Relaxed point defects in InAlSSe (C2/c)

Each is one defect in a periodic cell, named by the atoms that it adds and removes. Nearby atoms may have rearranged, and its site needn't be the most stable one. Unless it was free, the lattice is the bulk crystal's, which may come from another functional.

Al in place of one S atom (Al17In16S15Se16, charge +3), loosely relaxed in r2SCAN:
64
Lattice="0 -10.5284 0 -10.6158 0 0.1392 2.1734 0 -15.7272" pbc="T T T"
Se 1.658 -7.096 -14.606
Se -3.929 -2.183 -14.612
Se -6.243 -9.755 -14.541
In -4.378 -7.684 -14.495
Se -1.072 -4.626 -14.485
In -6.112 -3.921 -14.289
In -0.564 -9.456 -13.859
In 0.966 -2.26 -13.844
Al -7.688 -8.502 -13.112
Al -2.537 -3.43 -13.076
Al 0.315 -5.894 -13.009
Al -4.985 -0.659 -13.037
Al -5.626 -6.049 -12.584
S -3.629 -9.82 -11.93
S -6.347 -2.053 -11.923
S -0.902 -7.307 -11.769
S -1.198 -2.169 -11.777
S -8.768 -9.853 -11.741
S -3.819 -4.771 -11.677
S -8.982 -4.57 -11.632
Al 0.529 -8.561 -10.561
Al -2.387 -0.641 -10.613
Al -7.563 -5.888 -10.501
Al -5.017 -3.195 -10.487
In -3.028 -7.65 -9.57
In -8.583 -2.352 -9.585
In -1.439 -4.149 -9.428
In -6.551 -9.893 -9.244
Se -0.949 -9.86 -9.19
Se -8.517 -7.466 -8.993
Se -6.406 -4.425 -9.009
Se -3.642 -1.928 -9.026
Se 0.348 -3.204 -6.664
Se -4.918 -8.542 -6.555
Se -2.081 -6.105 -6.501
Se -7.384 -0.796 -6.407
In -0.069 -8.349 -6.04
In -7.088 -6.29 -5.911
In -1.773 -1.05 -5.903
In -5.222 -2.974 -5.803
Al -0.79 -4.637 -5.116
Al -6.123 -9.866 -4.991
Al -3.551 -7.306 -5.045
Al -8.866 -2.032 -4.991
S 0.528 -5.982 -3.881
S -4.774 -5.884 -3.796
S -2.047 -3.269 -3.813
S 0.523 -0.661 -3.797
S -2.239 -8.56 -3.678
S -7.413 -8.496 -3.741
S -7.512 -3.279 -3.68
S -4.912 -0.667 -3.613
Al -6.026 -7.221 -2.5
Al -8.815 -4.657 -2.461
Al -0.719 -2.004 -2.481
Al -3.514 -9.922 -2.405
In -9.864 -8.423 -1.922
In -2.297 -6.129 -1.781
In -7.524 -0.888 -1.838
In -4.28 -3.169 -1.746
Se -7.428 -5.985 -1.029
Se -2.189 -0.813 -1.033
Se -4.693 -8.378 -0.843
Se -10.056 -3.424 -0.81

Al in place of one S atom (Al17In16S15Se16, charge -1), relaxed in r2SCAN:
64
Lattice="0 -10.5284 0 -10.6158 0 0.1392 2.1734 0 -15.7272" pbc="T T T"
Se -1.052 -4.494 -14.653
Se -4.123 -2.187 -14.701
Se 1.575 -7.062 -14.593
Se -6.426 -9.846 -14.397
In -0.769 -9.063 -13.88
In -6.047 -4.65 -13.795
In 1.138 -2.444 -13.765
In -4.089 -7.831 -13.698
Al -2.553 -3.255 -13.291
Al -7.775 -8.467 -12.986
Al 0.401 -5.607 -13.006
Al -5.191 -0.852 -13.025
S -1.262 -1.805 -12.15
S 1.421 -9.841 -12.033
S -3.517 -4.709 -11.863
S -3.983 -9.996 -11.742
S -6.427 -7.222 -11.702
S -0.874 -7.033 -11.73
S -6.29 -2.359 -11.694
Al 1.525 -4.017 -11.185
Al -2.42 -0.617 -10.628
Al 0.369 -8.478 -10.537
Al -4.776 -3.499 -10.43
Al -7.567 -5.888 -10.177
In -1.159 -3.961 -10.161
In -8.446 -1.443 -9.964
In -4.014 -7.601 -9.548
In -6.592 -9.625 -9.295
Se -1.047 -9.846 -9.211
Se -3.325 -2.192 -9.053
Se -5.725 -5.005 -8.855
Se -8.71 -7.554 -8.796
Se 0.426 -3.219 -6.727
Se -2.029 -6.049 -6.59
Se -4.844 -8.505 -6.507
Se -7.31 -0.79 -6.454
In 0.029 -8.281 -6.129
In -1.691 -1.07 -6.029
In -7.033 -6.3 -5.918
In -5.154 -2.991 -5.892
Al -0.751 -4.61 -5.176
Al -3.436 -7.241 -5.072
Al -8.812 -2.022 -5.061
Al -6.073 -9.894 -5.004
S -2.064 -3.27 -3.912
S 0.524 -0.647 -3.935
S -7.402 -8.504 -3.84
S -2.087 -8.523 -3.799
S -10.022 -5.928 -3.804
S -4.747 -5.873 -3.837
S -7.422 -3.239 -3.762
S -4.738 -0.678 -3.785
Al -3.4 -9.881 -2.57
Al -6.017 -7.252 -2.574
Al -0.712 -2.009 -2.614
Al -8.728 -4.604 -2.532
In -9.653 -8.187 -1.707
In -2.43 -6.285 -1.724
In -4.267 -2.979 -1.71
In -7.823 -0.978 -1.687
Se -4.633 -8.473 -1.083
Se -7.455 -6.037 -1.106
Se -2.127 -0.773 -1.132
Se -9.928 -3.232 -0.986

Al in place of one S atom (Al17In16S15Se16, charge -3), relaxed in r2SCAN:
64
Lattice="0 -10.5284 0 -10.6158 0 0.1392 2.1734 0 -15.7272" pbc="T T T"
Se 1.689 -7.088 -14.561
Se -1.083 -4.478 -14.584
Se -3.587 -1.811 -14.633
Se -6.431 -9.866 -14.438
In -1.07 -10.124 -13.81
In -4.479 -6.516 -13.664
In 1.11 -2.102 -13.703
In -7.061 -4.772 -13.379
Al -2.395 -3.175 -13.081
Al -4.923 -0.597 -13.085
Al 0.292 -5.744 -13.009
Al -7.728 -8.548 -12.937
S -0.997 -7.333 -11.962
S 1.55 -9.9 -11.873
S -6.094 -2.078 -11.859
S -3.72 -9.749 -11.796
S -3.499 -4.566 -11.721
S -1.166 -1.85 -11.717
S -6.358 -7.408 -11.552
Al 1.553 -4.026 -11.594
Al 0.357 -8.497 -10.577
Al -2.445 -0.506 -10.464
Al -7.554 -5.803 -10.388
Al -4.802 -3.267 -10.432
In -8.212 -1.64 -9.987
In -0.56 -5.069 -9.949
In -5.894 -9.809 -9.565
In -3.047 -6.988 -9.62
Se -1.068 -9.675 -9.072
Se -8.989 -7.147 -8.915
Se -5.888 -4.756 -8.927
Se -3.781 -1.732 -8.904
Se 0.389 -3.284 -6.721
Se -4.931 -8.532 -6.585
Se -2.108 -6.088 -6.521
Se -7.423 -0.811 -6.473
In -5.311 -3.057 -6.294
In 0.095 -8.208 -6.107
In -1.726 -1.1 -6.034
In -7.043 -6.383 -5.935
Al -6.127 -9.934 -5.052
Al -3.528 -7.33 -5.078
Al -0.799 -4.636 -5.149
Al -8.843 -2.086 -5.049
S -7.449 -8.568 -3.854
S 0.476 -5.98 -3.896
S -2.129 -3.288 -3.942
S -4.791 -0.732 -3.861
S 0.52 -0.703 -3.917
S -2.147 -8.585 -3.836
S -4.81 -5.954 -3.833
S -7.483 -3.33 -3.762
Al -3.497 -9.923 -2.632
Al -6.07 -7.342 -2.57
Al -0.755 -2.063 -2.645
Al -8.809 -4.659 -2.534
In -2.539 -6.421 -1.686
In -4.31 -3.005 -1.618
In -7.844 -1.112 -1.646
In -9.632 -8.263 -1.317
Se -2.182 -0.794 -1.235
Se -4.689 -8.557 -1.062
Se -7.497 -6.079 -1.139
Se -10.002 -3.281 -0.974

Al in place of one S atom (Al17In16S15Se16, charge +2, atomic moments summing to 0.4 μB), relaxed in r2SCAN:
64
Lattice="0 -10.5284 0 -10.6158 0 0.1392 2.1734 0 -15.7272" pbc="T T T"
Se 1.759 -7.064 -14.651
Se -0.969 -4.294 -14.612
Se -4.132 -2.264 -14.564
Se -6.513 -9.944 -14.415
In -6.047 -4.471 -14.244
In 0.954 -2.166 -13.988
In -0.573 -9.076 -13.946
In -4.02 -8.02 -13.79
Al 0.532 -5.577 -13.239
Al -2.515 -3.243 -13.084
Al -5.312 -0.893 -12.993
Al -7.713 -8.491 -12.944
Al -8.015 -3.954 -12.04
S -0.81 -6.787 -11.909
S 1.533 -9.714 -11.797
S -3.727 -4.611 -11.76
S -1.133 -1.977 -11.833
S -4.034 -10.108 -11.708
S -6.182 -7.454 -11.659
S -6.573 -2.147 -11.464
Al 0.319 -8.239 -10.603
Al -2.402 -0.599 -10.558
Al -7.259 -5.992 -10.394
Al -4.929 -3.312 -10.343
In -1.686 -4.24 -9.796
In -6.683 -9.747 -9.627
Se -1.221 -9.489 -9.258
In -3.32 -7.269 -9.287
In -9.28 -3.96 -9.183
Se -8.919 -6.957 -8.95
Se -3.472 -2.035 -8.939
Se -5.977 -4.78 -8.803
Se 0.41 -3.177 -6.693
Se -4.9 -8.44 -6.633
Se -2.024 -6.066 -6.564
Se -7.319 -0.791 -6.516
In 0.144 -8.267 -5.953
In -5.212 -2.985 -5.94
In -1.864 -0.875 -5.926
In -7.079 -6.307 -5.842
Al -0.764 -4.612 -5.154
Al -6.069 -9.874 -5.091
Al -3.497 -7.259 -5.108
Al -8.756 -1.982 -5.05
S -2.048 -3.221 -3.925
S -4.673 -0.637 -3.883
S -7.35 -8.523 -3.794
S -2.097 -8.509 -3.84
S -10.061 -5.924 -3.757
S -4.754 -5.885 -3.815
S -10.055 -0.637 -3.774
S -7.428 -3.263 -3.75
Al -3.394 -9.859 -2.574
Al -0.688 -1.987 -2.603
Al -5.981 -7.263 -2.51
Al -8.741 -4.605 -2.505
In -4.334 -2.956 -1.9
In -2.398 -6.23 -1.818
In -9.68 -8.294 -1.74
In -7.726 -0.961 -1.729
Se -2.116 -0.763 -1.134
Se -4.589 -8.486 -1.034
Se -7.487 -6.039 -1.037
Se -9.919 -3.222 -0.944

Al in place of one S atom (Al17In16S15Se16, charge -2, atomic moments summing to 0.4 μB), relaxed in r2SCAN:
64
Lattice="0 -10.5284 0 -10.6158 0 0.1392 2.1734 0 -15.7272" pbc="T T T"
Se 1.72 -7.062 -14.61
Se -1.056 -4.396 -14.603
Se -3.623 -1.79 -14.622
Se -6.4 -9.816 -14.432
In -1.28 -10.095 -13.817
In 1.073 -2.183 -13.735
In -4.308 -6.769 -13.616
In -6.984 -4.944 -13.418
Al 0.36 -5.67 -13.098
Al -2.427 -3.16 -13.086
Al -4.962 -0.596 -13.061
Al -7.743 -8.536 -12.954
S -0.956 -7.171 -11.978
S 1.493 -9.86 -11.92
S -3.689 -9.746 -11.81
S -3.565 -4.549 -11.762
S -6.151 -2.033 -11.792
S -1.169 -1.852 -11.735
S -6.356 -7.391 -11.577
Al -8.971 -4.015 -11.399
Al 0.345 -8.425 -10.614
Al -2.411 -0.496 -10.457
Al -4.815 -3.249 -10.417
Al -7.464 -5.79 -10.329
In -8.3 -1.477 -9.965
In -0.607 -4.993 -9.936
In -3.208 -6.921 -9.568
In -5.854 -9.859 -9.541
Se -1.046 -9.632 -9.1
Se -9.022 -7.065 -8.941
Se -5.769 -4.818 -8.886
Se -3.772 -1.704 -8.908
Se 0.385 -3.3 -6.719
Se -4.96 -8.541 -6.595
Se -2.094 -6.116 -6.539
Se -7.403 -0.861 -6.472
In 0.094 -8.25 -6.065
In -5.273 -3.059 -6.109
In -1.716 -1.103 -6.036
In -7.101 -6.385 -5.922
Al -0.802 -4.656 -5.155
Al -6.135 -9.955 -5.055
Al -3.534 -7.349 -5.101
Al -8.846 -2.11 -5.046
S 0.476 -5.996 -3.89
S -2.13 -3.309 -3.938
S -4.771 -0.731 -3.863
S 0.516 -0.73 -3.909
S -7.447 -8.592 -3.842
S -2.146 -8.593 -3.846
S -4.814 -5.976 -3.848
S -7.485 -3.355 -3.754
Al -3.471 -9.935 -2.615
Al -6.07 -7.353 -2.565
Al -0.755 -2.09 -2.631
Al -8.802 -4.687 -2.514
In -2.517 -6.399 -1.741
In -4.347 -3.004 -1.713
In -7.859 -1.122 -1.636
In -9.619 -8.289 -1.424
Se -2.186 -0.832 -1.205
Se -4.668 -8.557 -1.068
Se -7.495 -6.107 -1.112
Se -9.997 -3.304 -0.96

Al in place of one Se atom (Al17In16S16Se15, charge +1), relaxed in r2SCAN:
64
Lattice="0 -10.5284 0 -10.6158 0 0.1392 2.1734 0 -15.7272" pbc="T T T"
Se 1.316 -7.215 -14.557
Se -3.776 -1.785 -14.475
Se -6.397 -9.674 -14.415
Se -0.986 -4.339 -14.319
In -4.051 -7.708 -14.016
In -5.966 -4.116 -13.782
In 1.255 -2.265 -13.743
In -0.684 -9.396 -13.626
Al -7.775 -8.344 -12.982
Al -2.448 -3.038 -12.952
Al -5.136 -0.554 -12.96
Al 0.268 -5.809 -12.906
S -6.279 -6.974 -11.963
S -3.71 -4.443 -11.716
S -6.383 -1.911 -11.687
S -0.922 -7.183 -11.551
S -8.973 -4.51 -11.568
S -1.135 -1.739 -11.635
S -8.84 -9.665 -11.469
S -4.007 -9.732 -11.51
Al -7.508 -5.818 -10.398
Al -4.965 -3.102 -10.399
Al -2.518 -0.497 -10.359
Al 0.411 -8.466 -10.195
In -6.275 -8.94 -9.929
In -3.124 -7.137 -9.631
In -1.431 -3.996 -9.634
In -8.603 -2.23 -9.466
Se -1.305 -9.559 -8.953
Se -6.365 -4.302 -8.926
Se -3.582 -1.96 -8.833
Al -8.325 -7.467 -8.568
Se 0.341 -3.268 -6.757
Se -4.691 -8.901 -6.688
Se -2.027 -6.181 -6.667
Se -7.399 -0.889 -6.593
In 0.125 -8.441 -6.229
In -6.843 -7.169 -6.224
In -5.201 -3.117 -5.993
In -1.811 -1.09 -5.955
Al -3.466 -7.428 -5.239
Al -0.787 -4.717 -5.218
Al -6.031 -10.168 -5.119
Al -8.856 -2.071 -5.109
S -5.113 -6.083 -4.39
S -7.413 -8.712 -4.053
S -2.128 -3.416 -3.953
S -9.985 -6.029 -3.937
S 0.478 -0.736 -3.936
S -2.138 -8.493 -3.781
S -7.464 -3.276 -3.814
S -4.71 -0.83 -3.794
Al -6.113 -7.353 -2.762
Al -0.782 -2.127 -2.664
Al -3.422 -9.94 -2.613
Al -8.759 -4.68 -2.625
In -9.733 -8.246 -1.877
In -4.312 -2.999 -1.686
In -7.931 -1.135 -1.709
In -2.543 -6.281 -1.638
Se -4.69 -8.473 -1.213
Se -7.466 -6.136 -1.242
Se -2.178 -0.86 -1.171
Se -10.002 -3.367 -1.046

Al in place of one Se atom (Al17In16S16Se15, charge +3), relaxed in r2SCAN:
64
Lattice="0 -10.5284 0 -10.6158 0 0.1392 2.1734 0 -15.7272" pbc="T T T"
Se 1.477 -7.167 -14.543
Se -1.053 -4.35 -14.467
Se -3.882 -1.91 -14.543
Se -6.383 -9.569 -14.319
In -0.579 -9.521 -14.195
In 1.128 -2.261 -14.134
In -6.004 -4.108 -13.798
In -4.367 -7.278 -13.679
Al 0.25 -5.762 -13.053
Al -2.488 -3.094 -13.017
Al -5.059 -0.524 -13.01
Al -7.806 -8.374 -12.824
S -1.132 -7.051 -11.802
S 1.53 -4.442 -11.752
S 1.543 -9.802 -11.744
S -3.814 -9.724 -11.669
S -3.74 -4.43 -11.661
S -6.393 -1.848 -11.713
S -1.138 -1.827 -11.707
S -6.555 -7.207 -11.366
Al -0.038 -8.646 -10.802
Al -5.008 -3.053 -10.408
Al -2.437 -0.49 -10.447
Al -7.825 -5.724 -10.277
In -8.9 -1.863 -9.858
In -1.414 -4.075 -9.729
In -6.093 -9.987 -9.63
In -3.381 -7.18 -9.635
Se -1.148 -9.574 -9.006
Se -6.353 -4.388 -8.893
Se -3.691 -1.791 -8.884
Al -8.453 -5.516 -7.715
Se 0.756 -3.71 -6.839
Se -4.93 -8.577 -6.729
Se -1.993 -6.239 -6.678
Se -7.268 -0.994 -6.598
In -5.109 -3.178 -6.027
In 0.213 -8.439 -5.851
In -2.055 -0.848 -5.874
In -6.866 -6.738 -5.793
Al -6.045 -10.071 -5.178
Al -3.454 -7.409 -5.222
Al -0.72 -4.858 -5.229
Al -8.648 -2.243 -5.131
S -2.018 -3.386 -4.143
S -7.355 -8.659 -3.962
S -4.871 -6.063 -4.045
S -10.03 -0.876 -3.995
S -4.635 -0.798 -3.972
S -2.097 -8.64 -3.911
S -10.061 -6.124 -3.758
S -7.358 -3.431 -3.735
Al -0.664 -2.189 -2.785
Al -3.403 -9.989 -2.639
Al -5.999 -7.421 -2.59
Al -8.712 -4.792 -2.543
In -4.248 -3.164 -1.885
In -2.383 -6.373 -1.755
In -7.897 -1.163 -1.731
In -9.532 -8.429 -1.486
Se -2.087 -0.937 -1.314
Se -4.584 -8.606 -1.102
Se -7.431 -6.223 -1.119
Se -9.954 -3.379 -1.056

Al in place of one Se atom (Al17In16S16Se15, charge -1), loosely relaxed in r2SCAN:
64
Lattice="0 -10.5284 0 -10.6158 0 0.1392 2.1734 0 -15.7272" pbc="T T T"
Al -6.892 -10.329 -14.658
Se 1.492 -7.053 -14.524
Se -3.628 -1.995 -14.454
Se -0.806 -4.264 -14.441
In 1.282 -2.142 -13.801
In -0.758 -9.345 -13.701
In -5.823 -4.232 -13.65
Al -7.752 -8.467 -13.054
Al -4.999 -0.61 -13.063
Al 0.335 -5.727 -12.964
Al -2.264 -3.152 -12.934
S -3.607 -9.818 -11.821
S 1.591 -9.752 -11.753
S -6.328 -7.222 -11.754
S -0.98 -7.098 -11.745
S -3.53 -4.556 -11.683
S -8.909 -4.469 -11.56
S -6.175 -1.991 -11.639
S -0.924 -1.892 -11.625
Al 0.362 -8.382 -10.453
Al -2.319 -0.535 -10.465
Al -7.568 -5.885 -10.43
Al -4.792 -3.223 -10.371
In -3.445 -7.537 -9.946
In -6.686 -9.394 -9.711
In -1.227 -4.192 -9.584
In -8.331 -2.173 -9.57
Se -1.136 -9.565 -9.03
Se -6.25 -4.496 -8.966
Se -8.776 -7.227 -8.853
Se -3.432 -1.964 -8.88
Se -4.962 -8.504 -6.662
Se 0.395 -3.168 -6.67
Se -1.955 -6.098 -6.635
Se -7.358 -0.767 -6.415
In -5.111 -2.895 -6.027
In 0.164 -8.24 -5.932
In -7.144 -6.368 -5.912
In -1.706 -0.994 -5.926
Al -3.495 -7.29 -5.243
Al -0.776 -4.61 -5.162
Al -6.084 -9.836 -5.011
Al -8.767 -2.051 -4.993
S -2.191 -8.609 -3.952
S -4.668 -5.84 -3.995
S -7.468 -3.578 -3.965
S 0.462 -6.016 -3.886
S -2.087 -3.276 -3.904
S -4.742 -0.696 -3.854
S -7.32 -8.515 -3.668
S -9.924 -0.738 -3.558
Al -5.838 -7.163 -2.656
Al -3.443 -9.913 -2.604
Al -0.713 -2.109 -2.581
Al -8.754 -4.762 -2.538
In -1.839 -6.336 -1.898
In -5.342 -2.922 -1.907
In -0.019 -9.004 -1.212
In -7.947 -1.259 -1.205
Se -2.044 -0.689 -1.15
Se -7.162 -5.885 -1.103
Se -4.556 -8.42 -1.048
Se -9.975 -3.426 -0.956
In -7.31 -8.587 -0.023

Al in place of one Se atom (Al17In16S16Se15, charge -3), relaxed in r2SCAN:
64
Lattice="0 -10.5284 0 -10.6158 0 0.1392 2.1734 0 -15.7272" pbc="T T T"
Al -6.703 -10.062 -14.677
In -4.451 -8.448 -14.599
Se 1.321 -7.323 -14.366
Se -1.238 -4.646 -14.31
Se -3.663 -2.032 -14.322
In 0.906 -0.17 -14.238
In -4.273 -5.428 -13.986
In -1.695 -9.109 -13.659
Al -5.072 -0.667 -12.954
Al -7.681 -8.485 -12.884
Al 0.196 -5.87 -12.878
Al -2.266 -3.143 -12.795
S 1.579 -4.57 -11.695
S -3.674 -9.934 -11.572
S -6.329 -7.166 -11.62
S -1.034 -7.229 -11.544
S -6.279 -1.962 -11.538
S -0.911 -1.909 -11.524
S -8.856 -9.8 -11.37
S -3.474 -4.515 -11.414
Al -7.681 -5.882 -10.362
Al 0.381 -8.492 -10.329
Al -4.923 -3.201 -10.292
Al -2.322 -0.666 -10.301
In -8.584 -2.187 -9.775
In -3.464 -7.57 -9.727
In -6.601 -9.436 -9.582
In -1.153 -4.232 -9.517
Se -1.102 -9.692 -8.906
Se -6.386 -4.472 -8.911
Se -8.828 -7.238 -8.739
Se -3.502 -2.039 -8.737
Se 0.415 -3.117 -6.806
Se -4.858 -8.506 -6.738
Se -2.004 -6.1 -6.723
Se -7.363 -0.787 -6.599
In -5.184 -3.063 -6.104
In 0.195 -8.344 -5.992
In -7.042 -6.317 -5.996
In -1.724 -0.988 -5.981
Al -0.775 -4.577 -5.347
Al -6.083 -9.875 -5.207
Al -3.474 -7.273 -5.242
Al -8.782 -1.987 -5.102
S 0.521 -5.942 -4.125
S -2.09 -3.308 -4.064
S -4.692 -0.704 -4.084
S -7.406 -8.577 -3.96
S -2.096 -8.559 -4
S -4.751 -5.904 -4.02
S -7.438 -3.443 -4.048
S -9.968 -0.707 -3.689
Al -3.411 -9.924 -2.775
Al -5.968 -7.32 -2.776
Al -8.761 -4.663 -2.713
Al -0.737 -2.115 -2.716
In -1.561 -6.428 -1.957
In -5.343 -2.665 -1.966
Se -2.204 -0.84 -1.355
Se -4.63 -8.551 -1.27
Se -7.374 -6.026 -1.335
Se -10 -3.422 -1.094
In -7.974 -1.141 -1.122
In -9.633 -8.128 -0.905

Al in place of one Se atom (Al17In16S16Se15, charge +2, atomic moments summing to 0.4 μB), loosely relaxed in r2SCAN:
64
Lattice="0 -10.5284 0 -10.6158 0 0.1392 2.1734 0 -15.7272" pbc="T T T"
Se 1.435 -7.228 -14.61
Se -1.147 -4.384 -14.496
Se -3.936 -1.977 -14.525
Se -6.342 -9.654 -14.397
In 0.951 -2.18 -14.091
In -0.649 -9.483 -13.863
In -6.18 -4.205 -13.707
In -4.297 -7.368 -13.65
Al 0.181 -5.809 -13.116
Al -2.573 -3.168 -12.998
Al -5.077 -0.578 -12.995
Al -7.798 -8.468 -12.933
S -1.112 -7.215 -11.915
S 1.546 -9.819 -11.792
S 1.49 -4.545 -11.811
S -3.825 -9.772 -11.652
S -6.429 -1.854 -11.662
S -1.182 -1.915 -11.696
S -3.829 -4.488 -11.63
S -6.538 -7.234 -11.545
Al 0.448 -8.229 -10.596
Al -8.152 -6.125 -10.352
Al -5.083 -3.099 -10.359
Al -2.389 -0.481 -10.427
In -8.996 -1.998 -9.977
In -6.295 -9.755 -9.784
In -3.146 -7.316 -9.655
In -1.543 -4.141 -9.711
Se -1.008 -9.515 -9.096
Se -6.57 -4.598 -9.015
Se -3.65 -1.875 -8.874
Al -8.425 -5.407 -7.571
Se 0.75 -3.588 -6.799
Se -4.897 -8.506 -6.701
Se -1.969 -6.188 -6.639
Se -7.254 -0.939 -6.614
In 0.233 -8.333 -6.088
In -5.187 -3.172 -6.095
In -1.99 -0.785 -5.891
In -6.802 -6.642 -5.716
Al -6.008 -10.03 -5.189
Al -3.412 -7.382 -5.173
Al -0.682 -4.802 -5.201
Al -8.627 -2.146 -5.098
S -1.992 -3.341 -4.131
S -10.01 -0.801 -3.95
S -4.584 -0.771 -4.014
S -7.307 -8.626 -3.949
S -2.049 -8.637 -3.898
S -4.791 -6.045 -3.942
S -9.976 -6.08 -3.797
S -7.321 -3.37 -3.744
Al -0.642 -2.146 -2.768
Al -3.359 -9.992 -2.638
Al -5.966 -7.421 -2.541
Al -8.666 -4.739 -2.549
In -4.216 -3.138 -1.904
In -2.413 -6.433 -1.665
In -7.862 -1.125 -1.669
In -9.583 -8.328 -1.553
Se -2.058 -0.922 -1.284
Se -4.56 -8.643 -1.082
Se -7.406 -6.179 -1.113
Se -9.924 -3.35 -1.06

Al in place of one Se atom (Al17In16S16Se15, charge -2, atomic moments summing to 0.5 μB), relaxed in r2SCAN:
64
Lattice="0 -10.5284 0 -10.6158 0 0.1392 2.1734 0 -15.7272" pbc="T T T"
Al -6.712 -10.081 -14.671
In -4.423 -8.566 -14.747
In 0.947 -10.453 -14.392
Se 1.44 -7.264 -14.432
Se -1.213 -4.654 -14.363
Se -3.638 -2.043 -14.371
In -4.063 -5.643 -13.929
In -1.759 -9.253 -13.587
Al -5.076 -0.726 -12.983
Al -7.602 -8.426 -12.891
Al 0.223 -5.891 -12.938
Al -2.238 -3.143 -12.841
S -1.031 -7.299 -11.659
S 1.554 -4.595 -11.702
S -3.688 -9.976 -11.597
S -6.276 -7.14 -11.597
S -6.28 -2.045 -11.611
S -0.89 -1.895 -11.584
S -8.818 -9.786 -11.453
S -3.448 -4.531 -11.47
Al 0.392 -8.518 -10.385
Al -7.681 -5.883 -10.365
Al -4.922 -3.241 -10.321
Al -2.314 -0.696 -10.324
In -8.559 -2.158 -9.835
In -3.39 -7.571 -9.662
In -6.618 -9.41 -9.574
In -1.097 -4.232 -9.544
Se -1.094 -9.704 -8.952
Se -6.386 -4.479 -8.918
Se -8.854 -7.253 -8.781
Se -3.484 -2.087 -8.787
Se 0.371 -3.095 -6.764
Se -4.878 -8.508 -6.693
Se -2.015 -6.087 -6.69
Se -7.385 -0.773 -6.558
In -5.201 -3.03 -6.061
In -7.066 -6.32 -5.989
In -1.757 -0.999 -5.976
In 0.21 -8.334 -5.905
Al -0.804 -4.563 -5.304
Al -6.115 -9.865 -5.158
Al -3.491 -7.257 -5.222
Al -8.807 -1.97 -5.07
S 0.482 -5.925 -4.065
S -4.776 -5.875 -4.007
S -7.467 -3.432 -4.013
S -2.114 -3.295 -4.004
S -4.731 -0.678 -4.005
S -7.42 -8.556 -3.893
S -2.122 -8.534 -3.95
S -9.986 -0.689 -3.639
Al -3.434 -9.899 -2.729
Al -5.997 -7.261 -2.741
Al -8.799 -4.634 -2.673
Al -0.754 -2.098 -2.674
In -1.67 -6.377 -1.922
In -5.332 -2.691 -1.918
Se -7.424 -5.998 -1.279
Se -2.264 -0.855 -1.308
Se -4.602 -8.449 -1.234
In -7.978 -1.196 -1.147
In -9.62 -8.136 -1.041
Se -10.017 -3.382 -1.035

Al in place of one Se atom (Al17In16S16Se15, charge -4, atomic moments summing to 0.4 μB), relaxed in r2SCAN:
64
Lattice="0 -10.5284 0 -10.6158 0 0.1392 2.1734 0 -15.7272" pbc="T T T"
Al -6.591 -9.993 -14.671
In -4.327 -8.216 -14.382
Se 1.349 -7.275 -14.431
Se -1.029 -4.488 -14.418
Se -3.397 -1.745 -14.348
In 1.035 -0.632 -14.125
In -1.695 -9.553 -13.84
In -5.426 -5.409 -13.727
Al 0.215 -5.825 -12.963
Al -5 -0.581 -12.979
Al -7.77 -8.552 -12.944
Al -2.222 -3.176 -12.897
S -1.037 -7.212 -11.651
S 1.581 -4.551 -11.709
S -6.219 -2.01 -11.7
S -6.428 -7.222 -11.618
S -3.529 -4.55 -11.632
S -3.697 -9.919 -11.483
S -0.936 -1.97 -11.462
S -8.926 -9.805 -11.388
Al 0.316 -8.454 -10.378
Al -7.732 -5.879 -10.358
Al -4.891 -3.233 -10.403
Al -2.329 -0.672 -10.263
In -3.37 -7.464 -9.888
In -8.528 -2.141 -9.93
In -6.672 -9.376 -9.563
In -1.203 -4.312 -9.62
Se -6.341 -4.5 -8.994
Se -1.13 -9.646 -8.905
Se -3.518 -2.117 -8.78
Se -8.894 -7.219 -8.747
Se 0.402 -3.146 -6.828
Se -4.842 -8.528 -6.725
Se -2.004 -6.081 -6.694
Se -7.346 -0.776 -6.567
In -6.982 -6.34 -6.004
In -5.171 -3.029 -6.042
In -1.727 -1.03 -5.957
In 0.252 -8.331 -5.848
Al -0.773 -4.575 -5.315
Al -6.069 -9.866 -5.162
Al -3.456 -7.275 -5.235
Al -8.801 -1.999 -5.125
S 0.548 -5.927 -4.11
S -2.09 -8.574 -4.004
S -4.754 -5.901 -4.034
S -7.445 -3.418 -4.044
S -2.087 -3.307 -4.026
S -4.715 -0.688 -3.994
S -7.39 -8.545 -3.927
S -10.026 -0.703 -3.769
Al -3.398 -9.901 -2.733
Al -5.958 -7.279 -2.734
Al -8.75 -4.638 -2.688
Al -0.721 -2.094 -2.703
In -1.529 -6.447 -1.873
In -5.321 -2.777 -1.892
Se -7.329 -5.943 -1.303
Se -2.13 -0.776 -1.325
Se -4.586 -8.488 -1.247
Se -10.008 -3.41 -1.072
In -9.575 -8.144 -0.894
In -7.839 -1.242 -0.863
